Relaxed surfaces of SrHfGe2O7 (C2)

Miller indices refer to the conventional cell with roughly a = 7.2 Å, b = 8.8 Å, c = 4.8 Å, beta = 100.1°. A slab's termination, or an adsorbate's site, needn't be the most stable one. Unless it was free, the lattice is the bulk crystal's, which may come from another functional.

A (20-1) slab (24 Ge, 12 Hf, 84 O and 12 Sr atoms), relaxed in r2SCAN with the first 42 atoms held:
132
Lattice="7.0578 0 0 -3.0559 13.7808 0 0 0 34.1205" pbc="T T F"
O 6.377 1.991 14.406
O 4.849 8.881 14.406
O 0.793 4.327 15.136
O -0.735 11.217 15.136
O 1.916 1.592 15.444
O 0.388 8.483 15.444
Sr 4.251 2.243 15.5
Ge 0.537 2.633 15.483
Ge 3.908 5.591 15.518
Hf 0.483 6.342 15.5
Sr 2.723 9.133 15.5
Ge -0.991 9.523 15.483
Ge 2.38 12.482 15.518
Hf -1.045 13.232 15.5
O 2.594 6.712 15.556
O 1.066 13.603 15.556
O 5.507 6.208 15.864
O 3.979 13.099 15.864
O 3.545 4.264 16.595
O 2.017 11.154 16.595
O -0.29 2.416 17.06
O -1.818 9.306 17.06
O 0.684 6.56 17.526
O -0.844 13.451 17.526
O 3.685 2.006 18.256
O 2.157 8.896 18.256
Ge 3.429 0.312 18.603
Ge -0.257 3.27 18.638
Hf 3.375 4.021 18.62
O 3.28 6.162 18.564
Sr -1.442 6.812 18.62
Ge 1.901 7.202 18.603
Ge -1.785 10.161 18.638
Hf 1.847 10.911 18.62
O 1.752 13.052 18.564
Sr -2.97 13.702 18.62
O 5.486 4.391 18.676
O 3.958 11.282 18.676
O 1.341 3.887 18.984
O -0.187 10.778 18.984
O 6.437 1.943 19.715
O 4.909 8.833 19.715
O -0.319 2.474 7.641
O 0.258 6.941 8.111
Sr 6.543 0.242 8.315
O -1.377 13.449 8.382
O 2.928 6.07 8.913
O 1.327 12.888 8.856
O 3.301 1.986 9.128
Ge -0.488 3.236 9.14
Ge 1.584 7.232 9.109
O 1.9 8.999 9.112
Ge 3.006 0.232 9.239
O 5.132 4.319 9.213
Sr 5.308 6.731 9.168
O 3.625 11.314 9.217
Hf 3.071 3.959 9.393
Hf 1.56 10.93 9.455
O 1.039 3.998 9.726
O -0.472 10.849 9.907
Ge -2.161 10.523 10.059
O 6.216 1.91 10.316
O 4.675 8.813 10.361
O 1.106 6.924 10.866
O -0.212 13.698 11.015
O 3.344 4.263 11.324
O 1.894 11.159 11.378
O 4.564 10.85 11.942
O 4.885 6.534 12.009
O 3.364 13.51 12.166
Hf 6.159 1.731 12.308
O 1.22 2.078 12.341
O 5.998 3.862 12.285
Sr 1.199 4.558 12.322
Ge 2.575 0.995 12.393
Ge 4.606 4.836 12.382
Ge 1.041 7.874 12.35
Hf 4.657 8.457 12.396
O -0.327 8.968 12.382
Ge 3.146 11.849 12.382
Sr -0.148 11.446 12.559
O 4.121 1.685 12.843
O 2.627 8.536 12.769
O 0.637 6.602 13.487
O -0.912 13.478 13.518
O 3.836 4.704 13.965
O 2.472 11.496 13.986
O 2.464 0.224 20.143
O 1.027 6.919 20.141
O 3.582 4.165 20.633
O 2.065 11.168 20.613
O 5.063 6.533 21.338
O 3.569 13.5 21.295
Sr 1.398 4.523 21.55
Hf 6.083 1.653 21.717
O 6.103 3.769 21.742
Ge 1.1 7.815 21.69
Ge 3.249 11.808 21.741
Ge 2.57 0.839 21.782
Ge 4.739 4.874 21.767
Hf 4.693 8.565 21.809
O -0.236 8.872 21.787
O 4.604 10.733 21.781
Sr -0.011 11.204 21.82
O 2.687 8.419 21.921
O 4.153 1.439 22.136
O 1.334 2.065 22.171
O 0.809 6.453 22.759
O -0.863 13.257 22.789
O 3.777 4.715 23.237
O 2.199 11.862 23.164
O 6.388 1.751 23.768
O 4.928 8.646 23.795
Ge 0.933 2.371 24.057
O 0.983 4.073 24.227
O -0.612 10.941 24.373
Hf 0.594 6.178 24.677
Hf -1.03 12.845 24.726
O 1.989 1.289 24.88
Ge 4.048 5.226 24.972
O 5.69 5.918 24.965
O 0.505 8.168 24.956
Ge -0.922 9.259 24.993
Ge 2.404 12.121 24.952
Sr 4.395 1.825 25.147
O 4.052 12.83 25.067
O 2.617 6.272 25.247
O 0.974 13.203 25.251
Sr 3.136 8.675 25.753
O 2.205 10.742 25.874
O 4.012 3.882 25.997
O -1.738 9.277 26.47

A (11-1) slab (10 Ge, 5 Hf, 35 O and 5 Sr atoms), relaxed in r2SCAN with the first 22 atoms held:
55
Lattice="5.6987 0 0 -1.6893 6.8526 0 0 0 36.0674" pbc="T T F"
O 3.57 5.04 14.252
O 1.408 3.188 14.473
Hf 2.241 1.219 14.635
O 0.946 6.074 15.011
Ge 2.013 4.691 15.073
O 3.981 1.967 15.471
O 0.908 1.097 16.185
Ge -0.487 2.006 16.713
O 2.575 4.455 16.711
Sr -1.073 5.688 16.947
O 0.038 3.556 17.267
O 4.72 1.033 18.138
O 0.868 6.033 18.358
Hf 1.702 4.064 18.521
O 2.096 2.067 18.897
Ge 3.163 0.683 18.958
O 3.442 4.813 19.356
O 0.369 3.942 20.07
O 3.725 0.448 20.596
Ge -1.027 4.852 20.598
Sr 0.077 1.681 20.832
O -0.501 6.402 21.153
O 4.478 2.347 8.196
Ge 4.074 3.676 9.173
O 2.622 4.735 9.194
Sr 5.486 0.362 9.28
O -0.396 4.948 9.347
O 2.221 0.431 10.318
Hf 1.146 5.13 10.617
O 4.007 2.777 10.776
Ge 2.542 1.889 11.231
O 1.263 3.101 11.192
O 2.848 6.092 11.579
O -0.183 5.176 12.252
Ge 4.085 6.027 12.799
O 3.081 1.531 12.861
Sr -0.56 2.882 13.034
O 0.562 0.718 13.426
O 4.218 3.936 22.105
O 2.021 2.043 22.299
Hf 2.842 0.05 22.365
Ge 2.672 3.537 22.867
O 1.583 4.907 22.914
O 4.598 0.898 23.102
O -0.159 6.794 23.953
Ge -0.014 0.62 24.414
O 3.2 3.163 24.55
Sr -0.339 4.559 24.835
O 0.437 2.127 25.269
O 3.403 6.165 25.407
Hf 2.174 2.536 26.096
O 1.593 4.453 26.512
O 2.994 0.794 26.561
Ge 2.338 6.152 26.928
O 3.274 6.106 28.278

A (100) slab (10 Ge, 5 Hf, 35 O and 5 Sr atoms), relaxed in r2SCAN with the first 19 atoms held:
55
Lattice="4.8462 0 0 0 8.835 0 0 0 32.6505" pbc="T T F"
O 0.484 6.394 13.649
O 0.281 0.546 14.027
Ge 1.163 2.028 14.316
O 2.893 7.708 14.319
O 0.05 3.291 14.788
Ge 1.78 6.446 14.79
O 2.662 4.964 15.079
O 2.459 1.976 15.458
Sr 3.577 0.008 16.325
Hf 3.577 3.587 16.325
O 1.154 7.133 16.325
O 4.696 1.976 17.193
O 4.493 4.964 17.571
O 2.258 3.291 17.863
Ge 0.528 6.446 17.86
Ge 1.146 2.028 18.334
O 4.262 7.708 18.332
O 2.027 0.546 18.623
O 1.825 6.394 19.001
O 1.371 3.939 7.885
O 3.961 1.586 8.102
O 3.899 4.918 8.759
Ge 2.209 5.056 8.848
Hf 4.75 3.003 8.996
O 2.081 6.901 9.117
Sr 4.448 8.407 9.076
O 1.127 1.67 10.029
O 1.354 4.906 10.535
O 3.59 3.015 10.752
Ge 1.803 6.592 10.906
Ge 2.366 1.868 11.205
O 0.647 7.798 11.248
O 3.193 0.362 11.527
O 3.177 6.428 11.919
O 1.76 2.633 12.736
Sr 4.228 4.353 12.663
Hf 4.22 8.027 12.828
Hf 2.935 8.027 19.822
O 0.549 2.633 19.915
Sr 2.926 4.353 19.988
O 3.977 6.428 20.732
O 3.962 0.362 21.124
Ge 4.789 1.868 21.445
O 1.661 7.798 21.403
Ge 0.505 6.592 21.744
O 3.565 3.015 21.899
O 0.955 4.906 22.116
O 1.182 1.67 22.621
O 0.228 6.901 23.534
Sr 2.707 8.407 23.574
Hf 2.405 3.003 23.654
Ge 0.1 5.056 23.803
O 3.256 4.918 23.892
O 3.194 1.586 24.548
O 0.937 3.939 24.766

A (100) slab (6 Ge, 3 Hf, 21 O and 3 Sr atoms), relaxed in RPBE:
33
Lattice="4.9449 0 0 0 9.0742 0 0 0 25.7733" pbc="T T F"
O 1.347 4.257 7.897
O 4.079 1.852 8.132
O 3.939 5.188 8.748
Ge 2.233 5.381 8.868
Hf 4.839 3.295 9.059
Sr 4.534 8.88 9.061
O 2.154 7.276 9.151
O 1.183 1.97 10.083
O 1.371 5.241 10.579
O 3.695 3.302 10.888
Ge 1.793 6.956 10.965
O 0.557 8.157 11.24
Ge 2.418 2.146 11.31
O 3.231 0.587 11.609
O 3.113 6.808 12.11
O 1.784 2.858 12.887
Sr 4.257 4.636 12.887
Hf 4.257 8.457 12.887
O 0.455 6.808 13.663
O 0.337 0.587 14.164
Ge 1.15 2.146 14.463
O 3.012 8.157 14.533
Ge 1.775 6.956 14.808
O 4.819 3.302 14.885
O 2.197 5.241 15.194
O 2.385 1.97 15.691
O 1.415 7.276 16.622
Hf 3.674 3.295 16.714
Sr 3.98 8.88 16.713
Ge 1.335 5.381 16.905
O 4.574 5.188 17.025
O 4.434 1.852 17.641
O 2.221 4.257 17.876

A (100) slab with H added as an adsorbate (12 Ge, 1 H, 6 Hf, 42 O and 6 Sr atoms, net moment 1 μB), relaxed in RPBE with the first 44 atoms held:
67
Lattice="-9.8899 0 0 -4.9449 -9.0742 0 0 0 25.7733" pbc="T T F"
O -8.542 -4.817 6.647
O -3.597 -4.817 6.647
O -10.756 -7.222 6.882
O -5.811 -7.222 6.882
O -10.896 -3.886 7.498
O -5.951 -3.886 7.498
Ge -7.657 -3.693 7.618
Ge -2.712 -3.693 7.618
Hf -9.996 -5.78 7.809
Hf -5.051 -5.78 7.809
Sr -5.356 -0.194 7.811
Sr -0.411 -0.194 7.811
O -7.736 -1.798 7.901
O -2.791 -1.798 7.901
O -13.652 -7.104 8.833
O -8.707 -7.104 8.833
O -8.519 -3.833 9.329
O -3.574 -3.833 9.329
O -11.14 -5.772 9.638
O -6.195 -5.772 9.638
Ge -8.097 -2.118 9.715
Ge -3.152 -2.118 9.715
O -9.333 -0.917 9.99
O -4.388 -0.917 9.99
Ge -12.417 -6.929 10.06
Ge -7.472 -6.929 10.06
O -11.604 -8.487 10.359
O -6.659 -8.487 10.359
O -6.777 -2.267 10.86
O -1.832 -2.267 10.86
O -13.051 -6.216 11.637
O -8.106 -6.216 11.637
Sr -10.578 -4.438 11.637
Sr -5.633 -4.438 11.637
Hf -5.633 -0.617 11.637
Hf -0.688 -0.617 11.637
O -9.435 -2.267 12.413
O -4.49 -2.267 12.413
O -14.498 -8.487 12.914
O -9.553 -8.487 12.914
Ge -8.74 -6.929 13.213
Ge -3.795 -6.929 13.213
O -6.878 -0.917 13.283
O -1.933 -0.917 13.283
O -5.035 -5.711 13.627
Ge -8.139 -2.095 13.574
O -10.021 -5.776 13.656
Ge -3.287 -1.999 13.704
O -7.697 -3.829 14.033
O -2.726 -3.623 14.246
O -12.452 -7.196 14.41
O -7.478 -6.926 14.462
O -3.675 -1.242 15.292
Sr -6.41 -8.979 15.401
Hf -6.209 -5.364 15.361
O -8.621 -1.811 15.364
Hf -11.177 -5.944 15.49
Sr -5.939 -0.39 15.565
Ge -8.708 -3.646 15.716
O -5.173 -3.711 15.805
O -10.353 -4.048 15.991
Ge -3.381 -3.627 16.057
O -10.398 -7.377 16.412
O -5.4 -6.874 16.443
O -2.932 -5.307 16.563
H -4.5 -6.609 16.741
O -7.626 -4.621 16.663

A (100) slab (12 Ge, 6 Hf, 42 O and 6 Sr atoms), relaxed in RPBE with the first 44 atoms held:
66
Lattice="-9.8899 0 0 -4.9449 -9.0742 0 0 0 25.7733" pbc="T T F"
O -8.542 -4.817 6.647
O -3.597 -4.817 6.647
O -10.756 -7.222 6.882
O -5.811 -7.222 6.882
O -10.896 -3.886 7.498
O -5.951 -3.886 7.498
Ge -7.657 -3.693 7.618
Ge -2.712 -3.693 7.618
Hf -9.996 -5.78 7.809
Hf -5.051 -5.78 7.809
Sr -5.356 -0.194 7.811
Sr -0.411 -0.194 7.811
O -7.736 -1.798 7.901
O -2.791 -1.798 7.901
O -13.652 -7.104 8.833
O -8.707 -7.104 8.833
O -8.519 -3.833 9.329
O -3.574 -3.833 9.329
O -11.14 -5.772 9.638
O -6.195 -5.772 9.638
Ge -8.097 -2.118 9.715
Ge -3.152 -2.118 9.715
O -9.333 -0.917 9.99
O -4.388 -0.917 9.99
Ge -12.417 -6.929 10.06
Ge -7.472 -6.929 10.06
O -11.604 -8.487 10.359
O -6.659 -8.487 10.359
O -6.777 -2.267 10.86
O -1.832 -2.267 10.86
O -13.051 -6.216 11.637
O -8.106 -6.216 11.637
Sr -10.578 -4.438 11.637
Sr -5.633 -4.438 11.637
Hf -5.633 -0.617 11.637
Hf -0.688 -0.617 11.637
O -9.435 -2.267 12.413
O -4.49 -2.267 12.413
O -14.498 -8.487 12.914
O -9.553 -8.487 12.914
Ge -8.74 -6.929 13.213
Ge -3.795 -6.929 13.213
O -6.878 -0.917 13.283
O -1.933 -0.917 13.283
O -10.019 -5.774 13.632
O -5.075 -5.775 13.634
Ge -8.116 -2.116 13.559
Ge -3.17 -2.117 13.559
O -7.695 -3.832 13.944
O -2.75 -3.833 13.945
O -12.453 -7.105 14.443
O -7.508 -7.104 14.443
O -8.471 -1.796 15.374
O -3.526 -1.795 15.374
Hf -11.162 -5.78 15.46
Hf -6.217 -5.778 15.462
Sr -5.9 -0.196 15.461
Sr -0.957 -0.195 15.462
Ge -8.553 -3.692 15.654
Ge -3.608 -3.691 15.656
O -10.259 -3.886 15.762
O -5.314 -3.883 15.77
O -10.4 -7.219 16.388
O -5.462 -7.22 16.392
O -7.669 -4.815 16.627
O -2.721 -4.813 16.628

A (100) slab (6 Ge, 3 Hf, 21 O and 3 Sr atoms), relaxed in r2SCAN+rVV10:
33
Lattice="4.8336 0 0 0 8.769 0 0 0 25.564" pbc="T T F"
O 1.41 4.099 7.881
O 3.944 1.801 8.134
O 3.94 5.116 8.764
Ge 2.246 5.213 8.849
Hf 4.77 3.201 9.022
Sr 4.433 8.528 9.046
O 2.112 7.044 9.152
O 1.136 1.856 10.042
O 1.377 5.018 10.524
O 3.608 3.222 10.783
Ge 1.792 6.701 10.932
Ge 2.379 2.067 11.206
O 0.617 7.911 11.193
O 3.2 0.547 11.47
O 3.098 6.543 12.042
O 1.801 2.736 12.782
Sr 4.217 4.438 12.782
Hf 4.217 8.189 12.782
O 0.504 6.543 13.522
O 0.401 0.547 14.094
Ge 1.223 2.067 14.358
O 2.984 7.911 14.371
Ge 1.81 6.701 14.632
O 4.827 3.222 14.781
O 2.225 5.018 15.04
O 2.465 1.856 15.522
O 1.489 7.044 16.412
Hf 3.665 3.201 16.542
Sr 4.002 8.528 16.518
Ge 1.356 5.213 16.715
O 4.495 5.116 16.8
O 4.491 1.801 17.43
O 2.191 4.099 17.683

A (20-1) slab (16 Ge, 8 Hf, 56 O and 8 Sr atoms), relaxed in r2SCAN+rVV10 with the first 38 atoms held:
88
Lattice="7.0387 0 0 -3.1527 13.7198 0 0 0 27.8303" pbc="T T F"
O 4.893 6.621 11.984
O 3.317 13.48 11.984
O 6.045 3.902 12.317
Ge 4.658 4.928 12.344
O 4.469 10.762 12.317
Ge 3.082 11.788 12.344
Ge 2.514 1.031 12.378
Hf 6.137 1.764 12.361
O 1.203 2.153 12.405
Sr 1.33 4.566 12.361
Ge 0.937 7.891 12.378
Hf 4.561 8.624 12.361
O -0.374 9.013 12.405
Sr -0.246 11.426 12.361
O 4.11 1.639 12.739
O 2.534 8.499 12.739
O 0.56 6.564 13.448
O -1.016 13.424 13.448
O 3.817 4.718 13.915
O 2.241 11.578 13.915
O 6.346 1.958 14.383
O 4.769 8.817 14.383
O 0.75 4.314 15.092
O -0.826 11.174 15.092
O 1.903 1.596 15.425
O 0.326 8.456 15.425
Sr 4.226 2.26 15.469
Ge 0.516 2.622 15.452
Ge 3.834 5.585 15.486
Hf 0.419 6.318 15.469
O 2.523 6.707 15.513
Sr 2.65 9.12 15.469
Ge -1.061 9.482 15.452
Ge 2.257 12.445 15.486
Hf -1.158 13.178 15.469
O 0.946 13.567 15.513
O 5.43 6.193 15.846
O 3.854 13.053 15.846
O -0.171 2.552 7.687
O 0.297 6.966 8.087
O -1.386 13.374 8.285
Sr 6.622 0.353 8.436
O 1.299 12.909 8.866
O 2.985 6.141 8.963
O 1.936 9.031 9.027
O 3.317 2.043 9.083
Ge 1.61 7.262 9.104
O 3.627 11.383 9.088
Ge 3.033 0.291 9.193
Ge -0.408 3.31 9.181
O 5.172 4.365 9.202
Sr 5.409 6.731 9.291
Hf 3.117 4.013 9.376
Hf 1.574 10.942 9.365
Ge -2.132 10.497 9.745
O 1.101 4.098 9.776
O -0.471 10.833 9.783
O 6.259 2 10.344
O 4.613 8.895 10.277
O 0.998 7.016 10.834
O -0.416 13.703 10.943
O 3.419 4.29 11.3
O 1.893 11.064 11.277
O 1.878 11.083 16.528
O 3.431 4.292 16.583
O -0.497 2.654 16.918
O -1.996 9.304 16.965
O 0.635 6.44 17.544
O -0.903 13.28 17.483
O 3.723 1.896 18.019
Ge 2.107 7.096 18.109
O 2.207 8.774 18.061
Hf 3.283 3.747 18.471
Hf 1.756 10.925 18.462
Ge 3.403 0.237 18.668
Ge -0.339 3.044 18.676
Sr -1.467 6.562 18.699
Ge -1.816 9.899 18.694
O 1.7 12.886 18.687
O 1.31 3.756 18.794
O 3.202 6.002 18.773
O -0.178 10.589 18.76
O 5.286 4.166 18.931
O 3.803 10.963 18.92
Sr -2.746 13.415 19.266
O 6.462 1.72 19.669
O -1.895 8.545 19.707
O 2.56 0.315 20.125

A (20-1) slab (24 Ge, 12 Hf, 84 O and 12 Sr atoms), relaxed in r2SCAN+rVV10 with the first 42 atoms held:
132
Lattice="7.0387 0 0 -3.1527 13.7198 0 0 0 34.0454" pbc="T T F"
O 6.346 1.958 14.383
O 4.769 8.817 14.383
O 0.75 4.314 15.092
O -0.826 11.174 15.092
O 1.903 1.596 15.425
O 0.326 8.456 15.425
Sr 4.226 2.26 15.469
Ge 0.516 2.622 15.452
Ge 3.834 5.585 15.486
Hf 0.419 6.318 15.469
O 2.523 6.707 15.513
Sr 2.65 9.12 15.469
Ge -1.061 9.482 15.452
Ge 2.257 12.445 15.486
Hf -1.158 13.178 15.469
O 0.946 13.567 15.513
O 5.43 6.193 15.846
O 3.854 13.053 15.846
O 3.456 4.258 16.555
O 1.88 11.118 16.555
O -0.325 2.412 17.023
O -1.902 9.272 17.023
O 0.627 6.511 17.49
O -0.95 13.371 17.49
O 3.647 2.008 18.199
O 2.07 8.868 18.199
O 3.222 6.15 18.532
O 1.646 13.009 18.532
Ge 3.412 0.316 18.56
Ge -0.309 3.279 18.593
Hf 3.315 4.012 18.576
O 5.419 4.401 18.621
Sr -1.493 6.814 18.576
Ge 1.836 7.176 18.56
Ge -1.885 10.139 18.593
Hf 1.739 10.872 18.576
O 3.843 11.26 18.621
Sr -3.069 13.674 18.576
O 1.288 3.887 18.954
O -0.289 10.747 18.954
O 6.353 1.952 19.663
O 4.776 8.812 19.663
O -0.306 2.48 7.636
O 0.231 6.877 8.085
Sr 6.533 0.248 8.318
O -1.476 13.355 8.386
O 1.235 12.836 8.848
O 2.903 6.05 8.92
O 3.276 1.975 9.112
Ge -0.501 3.236 9.134
Ge 1.543 7.191 9.094
O 1.835 8.959 9.095
Ge 3.002 0.221 9.23
O 5.098 4.309 9.212
Sr 5.281 6.711 9.188
O 3.532 11.29 9.213
Hf 3.041 3.943 9.382
Hf 1.477 10.88 9.442
O 1.015 3.999 9.736
O -0.545 10.804 9.897
Ge -2.235 10.491 10.044
O 6.174 1.905 10.299
O 4.578 8.782 10.339
O 1.033 6.896 10.846
O -0.307 13.635 11.007
O 3.314 4.218 11.312
O 1.811 11.083 11.365
O 4.479 10.805 11.933
O 4.823 6.51 11.974
O 3.246 13.452 12.128
Hf 6.125 1.726 12.289
O 1.199 2.085 12.316
O 5.969 3.854 12.283
Sr 1.184 4.555 12.316
Ge 0.963 7.854 12.325
Ge 2.55 1.003 12.373
Ge 4.569 4.814 12.363
Hf 4.572 8.427 12.373
O -0.4 8.95 12.355
Ge 3.055 11.792 12.363
Sr -0.222 11.416 12.541
O 4.092 1.69 12.835
O 2.547 8.508 12.753
O 0.547 6.584 13.459
O -1.053 13.425 13.489
O 3.778 4.69 13.937
O 2.368 11.448 13.964
O 2.438 0.235 20.093
O 0.951 6.904 20.092
O 3.533 4.126 20.586
O 1.964 11.107 20.565
O 3.446 13.46 21.227
O 4.974 6.521 21.275
Sr 1.358 4.54 21.499
Ge 1 7.81 21.637
Ge 2.527 0.865 21.728
Hf 6.033 1.661 21.663
O 6.054 3.775 21.697
Ge 4.677 4.861 21.715
O -0.331 8.871 21.71
O 4.494 10.706 21.732
Sr -0.121 11.202 21.744
Ge 3.135 11.773 21.688
Hf 4.588 8.544 21.755
O 2.587 8.399 21.896
O 4.108 1.453 22.103
O 1.291 2.09 22.106
O 0.688 6.446 22.695
O -1.016 13.223 22.728
O 2.07 11.846 23.098
O 3.697 4.699 23.175
O 6.341 1.746 23.712
O 4.834 8.615 23.736
Ge 0.896 2.385 23.995
O 0.921 4.085 24.169
O -0.704 10.921 24.277
Hf 0.506 6.175 24.614
Hf -1.156 12.81 24.663
O 1.958 1.308 24.811
Ge 3.949 5.224 24.909
O 5.589 5.914 24.907
O 0.429 8.164 24.885
Ge -0.997 9.252 24.923
Ge 2.263 12.09 24.888
O 3.912 12.786 25.011
Sr 4.35 1.853 25.067
O 2.527 6.279 25.167
O 0.843 13.178 25.187
Sr 3.044 8.67 25.659
O 2.048 10.705 25.797
O 3.901 3.887 25.94
O -1.819 9.296 26.395

A (100) slab (10 Ge, 5 Hf, 35 O and 5 Sr atoms), relaxed in r2SCAN+rVV10 with the first 19 atoms held:
55
Lattice="4.8336 0 0 0 8.769 0 0 0 32.6441" pbc="T T F"
O 0.488 6.335 13.651
O 0.296 0.542 14.04
Ge 1.195 2.012 14.324
O 2.885 7.669 14.303
O 0.1 3.285 14.801
Ge 1.791 6.396 14.78
O 2.689 4.926 15.064
O 2.498 1.951 15.453
Hf 3.601 3.566 16.322
O 1.185 7.085 16.322
Sr 3.601 8.753 16.322
O 4.705 1.951 17.191
O 4.514 4.926 17.58
O 2.269 3.285 17.843
Ge 0.578 6.396 17.864
Ge 1.175 2.012 18.32
O 4.317 7.669 18.341
O 2.073 0.542 18.604
O 1.882 6.335 18.993
O 1.391 3.898 7.883
O 3.944 1.569 8.115
O 3.914 4.91 8.756
Ge 2.22 5.02 8.848
Hf 4.748 2.984 8.997
O 2.077 6.859 9.126
Sr 4.441 8.321 9.085
O 1.12 1.648 10.036
O 1.357 4.852 10.533
O 3.582 3.013 10.742
Ge 1.81 6.534 10.915
Ge 2.366 1.859 11.199
O 0.668 7.749 11.259
O 3.204 0.36 11.516
O 3.189 6.366 11.92
O 1.778 2.619 12.739
Sr 4.229 4.302 12.674
Hf 4.223 7.973 12.826
Hf 2.98 7.973 19.818
O 0.591 2.619 19.905
Sr 2.974 4.302 19.97
O 4.014 6.366 20.724
O 3.999 0.36 21.128
Ge 0.003 1.859 21.445
O 1.701 7.749 21.385
Ge 0.559 6.534 21.729
O 3.621 3.013 21.902
O 1.012 4.852 22.111
O 1.249 1.648 22.608
O 0.293 6.859 23.518
Hf 2.455 2.984 23.647
Sr 2.762 8.321 23.559
Ge 0.149 5.02 23.796
O 3.289 4.91 23.888
O 3.259 1.569 24.529
O 0.978 3.898 24.762
